Relaxed structures from a DFT study of these cases:
- solid Zr(C9H19O4Si2)2(OSiMe3)2 (C9H19O4Si2 has SMILES C[Si](C)(C)OC(=O)C=C([O-])O[Si](C)(C)C); molecular crystal, 2 formula units per primitive cell
- gaseous Zr(C9H19O4Si2)2(OSiMe3)2 (C9H19O4Si2 has SMILES C[Si](C)(C)OC(=O)C=C([O-])O[Si](C)(C)C); 2 formula units per primitive cell

They can include metastable forms, forms that only their symmetry keeps from distorting, and reference structures, such as a clean host or a free molecule. Many lattices were held, and may come from another functional.

The crystal (ZrSi6C24H56O10), relaxed in rev-vdW-DF2 with the lattice free:
{"group": "C2/c", "cell": {"a": 21.086, "b": 11.182, "c": 18.818, "beta": 113.72}, "sites": [["C", "8f", 0.0087, 0.0163, 0.6426], ["C", "8f", 0.0126, 0.4366, 0.8548], ["C", "8f", 0.0602, 0.3817, 0.4895], ["C", "8f", 0.0806, 0.0074, 0.6639], ["C", "8f", 0.1192, 0.0859, 0.2104], ["C", "8f", 0.1268, 0.2209, 0.0338], ["C", "8f", 0.1403, 0.0467, 0.5033], ["C", "8f", 0.1555, 0.1479, 0.8916], ["C", "8f", 0.1615, 0.4692, 0.4192], ["C", "8f", 0.1756, 0.331, 0.7232], ["C", "8f", 0.2078, 0.3539, 0.2444], ["C", "8f", 0.2445, 0.1768, 0.3832], ["H", "8f", 0.0058, 0.3611, 0.4776], ["H", "8f", 0.0142, 0.3703, 0.8988], ["H", "8f", 0.0285, 0.3911, 0.8126], ["H", "8f", 0.0418, 0.4643, 0.6763], ["H", "8f", 0.0776, 0.4521, 0.5343], ["H", "8f", 0.0909, 0.3006, 0.514], ["H", "8f", 0.0958, 0.2014, 0.0676], ["H", "8f", 0.0992, 0.084, 0.5191], ["H", "8f", 0.1058, 0.0701, 0.6396], ["H", "8f", 0.1131, 0.3108, 0.0084], ["H", "8f", 0.1361, 0.2355, 0.8648], ["H", "8f", 0.1374, 0.2599, 0.6954], ["H", "8f", 0.1456, 0.082, 0.8449], ["H", "8f", 0.149, 0.1096, 0.4633], ["H", "8f", 0.1537, 0.4159, 0.6943], ["H", "8f", 0.1574, 0.3723, 0.2469], ["H", "8f", 0.167, 0.4941, 0.3652], ["H", "8f", 0.1788, 0.4539, 0.9593], ["H", "8f", 0.1818, 0.222, 0.0745], ["H", "8f", 0.1821, 0.3372, 0.7842], ["H", "8f", 0.1881, 0.0394, 0.5566], ["H", "8f", 0.1942, 0.1964, 0.3855], ["H", "8f", 0.1969, 0.3942, 0.4459], ["H", "8f", 0.2018, 0.3626, 0.1836], ["H", "8f", 0.2121, 0.1556, 0.9246], ["H", "8f", 0.216, 0.2652, 0.5746], ["H", "8f", 0.2415, 0.4167, 0.5987], ["H", "8f", 0.2452, 0.4225, 0.2783], ["O", "8f", 0.0244, 0.1033, 0.9081], ["O", "8f", 0.0273, 0.0524, 0.3338], ["O", "8f", 0.0439, 0.318, 0.3353], ["O", "8f", 0.0953, 0.1676, 0.2415], ["O", "8f", 0.1863, 0.094, 0.2231], ["Si", "8f", 0.0689, 0.4297, 0.3981], ["Si", "8f", 0.1131, 0.1039, 0.958], ["Si", "8f", 0.2401, 0.2022, 0.2832], ["Zr", "4e", 0, 0.2035, 0.25]]}

A free molecule (24 C, 56 H, 10 O, 6 Si and 1 Zr atoms), relaxed in rev-vdW-DF2:
97
pbc="F F F"
H 0.339 -4.322 1.191
H -0.165 1.151 -4.343
H -1.393 -1.268 4.967
H -3.029 -0.569 4.974
H -1.867 -0.105 3.699
H -5.014 -1.433 2.477
H -4.363 -2.605 1.307
H -3.684 -0.957 1.389
H -3.848 -4.586 3.697
H -4.403 -3.393 4.896
H -2.775 -4.1 5.031
H 1.507 -2.895 -3.522
H 3.011 -2.076 -3.996
H 1.846 -1.251 -2.925
H 4.827 -4.384 -2.892
H 3.321 -5.28 -2.58
H 4.497 -5.031 -1.267
H 3.86 -0.849 -0.568
H 5.18 -1.489 -1.582
H 4.846 -2.221 0.004
H 1.186 5.031 -1.227
H 2.778 5.131 -0.44
H 1.664 3.796 -0.03
H 4.942 2.744 -1.174
H 4.422 1.534 -2.371
H 3.649 1.586 -0.763
H 3.887 3.883 -4.396
H 4.309 5.116 -3.183
H 2.717 5.158 -3.979
H -1.149 -3.613 -2.947
H -2.668 -4.166 -2.207
H -1.611 -3.028 -1.328
H -4.136 -1.536 -5.261
H -4.412 -3.175 -4.62
H -2.877 -2.783 -5.434
H -3.77 -0.784 -1.055
H -4.995 -1.873 -1.759
H -4.708 -0.273 -2.484
H -1.093 4.579 0.013
H -2.811 5.031 -0.129
H -2.108 3.833 -1.246
H -4.362 1.795 -0.402
H -5.021 2.996 0.736
H -4.569 1.375 1.315
H -2.646 2.571 3.461
H -3.119 4.215 2.964
H -1.4 3.748 2.979
H 0.836 0.094 4.632
H 2.531 0.05 5.179
H 1.958 -1.11 3.952
H 4.271 -0.153 2.035
H 4.8 1.026 3.262
H 4.407 1.571 1.614
H 2.306 3.613 2.686
H 2.714 3.151 4.357
H 1.025 3.069 3.797
O -1.539 -3.136 2.472
O 2.041 -3.499 -0.524
O 1.572 2.539 -3.065
O -1.813 -0.652 -3.602
O -0.959 -1.251 1.406
O 1.193 -1.437 -0.254
O 0.948 1.451 -1.207
O -1.096 -0.326 -1.498
O -1.467 1.568 0.754
O 1.335 0.841 1.641
C -0.733 -2.508 1.602
C 1.156 -2.675 0.063
C 0.781 1.629 -2.476
C -1.008 -0.014 -2.735
C 0.263 -3.259 0.978
C -0.136 0.948 -3.276
C -2.222 -0.94 4.32
C -4.09 -1.783 1.989
C -3.53 -3.735 4.318
C 2.303 -2.223 -3.163
C 4.035 -4.561 -2.148
C 4.375 -1.767 -0.882
C 2.03 4.432 -0.849
C 4.067 2.204 -1.571
C 3.489 4.489 -3.568
C -2 -3.296 -2.322
C -3.652 -2.389 -4.759
C -4.216 -1.131 -1.998
C -2.101 4.191 -0.203
C -4.283 2.185 0.625
C -2.418 3.389 2.758
C 1.874 -0.068 4.301
C 4.115 0.871 2.412
C 2.072 2.903 3.496
Si -2.849 -2.35 3.266
Si 3.185 -2.961 -1.69
Si 2.791 3.407 -2.215
Si -2.919 -1.877 -3.119
Si -2.544 2.8 0.979
Si 2.327 1.131 2.928
Zr -0.018 0.32 0.318

A free molecule (24 C, 56 H, 10 O, 6 Si and 1 Zr atoms), relaxed in rev-vdW-DF2:
97
pbc="F F F"
H 0.386 -4.142 1.266
H 0.494 1.182 -4.135
H -1.839 -1.04 4.831
H -3.522 -0.487 4.663
H -2.292 0.022 3.47
H -5.192 -1.62 2.046
H -4.362 -2.821 1.026
H -3.809 -1.123 1.036
H -3.899 -4.609 3.55
H -4.645 -3.407 4.632
H -2.983 -3.969 4.935
H 1.086 -3.502 -3.452
H 2.304 -2.495 -4.27
H 1.121 -1.734 -3.182
H 3.368 -5.291 -2.286
H 4.639 -4.564 -1.273
H 4.632 -4.281 -3.031
H 4.61 -1.486 -0.7
H 3.352 -0.469 -1.449
H 4.643 -1.185 -2.456
H 4.82 3.578 -3.508
H 4.937 5.007 -2.454
H 3.628 4.893 -3.655
H 2.668 5.478 -0.295
H 1.453 4.206 -0.001
H 1.372 5.201 -1.481
H 3.531 1.948 0.258
H 4.886 3.094 0.049
H 4.75 1.676 -1.017
H -1.989 -2.42 -1.129
H -1.426 -3.226 -2.616
H -3.094 -3.477 -2.05
H -3.738 -0.957 -5.47
H -4.32 -2.488 -4.772
H -2.652 -2.364 -5.384
H -3.843 0.044 -1.291
H -5.104 -0.876 -2.156
H -4.456 0.623 -2.864
H -1.586 3.867 -1.289
H -3.313 4.278 -1.141
H -2.822 2.627 -1.603
H -4.464 1.421 0.756
H -4.972 3.037 1.301
H -4.138 1.939 2.428
H -1.994 4.162 2.98
H -2.798 5.262 1.831
H -1.076 4.859 1.624
H 1.064 -1.685 4.013
H 0.697 -0.161 4.861
H 2.188 -1.059 5.246
H 3.353 -1.801 1.916
H 4.514 -1.161 3.106
H 4.298 -0.336 1.541
H 3.674 2.342 3.01
H 3.877 1.556 4.595
H 2.365 2.417 4.213
O -1.614 -3.037 2.434
O 2.015 -3.308 -0.51
O 2.168 2.47 -2.668
O -1.54 -0.262 -3.56
O -1.097 -1.149 1.347
O 1.05 -1.287 -0.333
O 1.11 1.63 -0.882
O -1.108 0.142 -1.397
O -1.356 1.813 1.034
O 1.327 0.599 1.913
C -0.806 -2.387 1.586
C 1.097 -2.503 0.054
C 1.184 1.707 -2.17
C -0.773 0.314 -2.619
C 0.256 -3.092 1.019
C 0.328 1.067 -3.067
C -2.631 -0.813 4.1
C -4.207 -1.935 1.662
C -3.703 -3.704 4.145
C 1.745 -2.628 -3.329
C 3.987 -4.393 -2.145
C 3.978 -1.36 -1.593
C 4.232 4.315 -2.939
C 2.056 4.699 -0.778
C 4.171 2.446 -0.485
C -2.288 -2.73 -2.14
C -3.447 -1.82 -4.852
C -4.188 -0.275 -2.285
C -2.568 3.486 -0.962
C -4.174 2.281 1.381
C -2.056 4.452 1.918
C 1.509 -0.766 4.428
C 3.77 -0.874 2.345
C 3.152 1.77 3.793
Si -3.045 -2.321 3.076
Si 2.927 -2.874 -1.902
Si 3.152 3.473 -1.669
Si -2.873 -1.276 -3.16
Si -2.513 2.98 0.848
Si 2.415 0.193 3.091
Zr -0.024 0.473 0.495
